Relaxed crystal structures

Hf2V3Cr (R-3m), relaxed in PBE:
{"group": "R-3m", "cell": {"a": 5.269, "c": 11.947}, "sites": [["Hf", "6c", 0, 0, 0.3734], ["V", "9d", 0.5, 0, 0.5], ["Cr", "3a", 0, 0, 0]]}
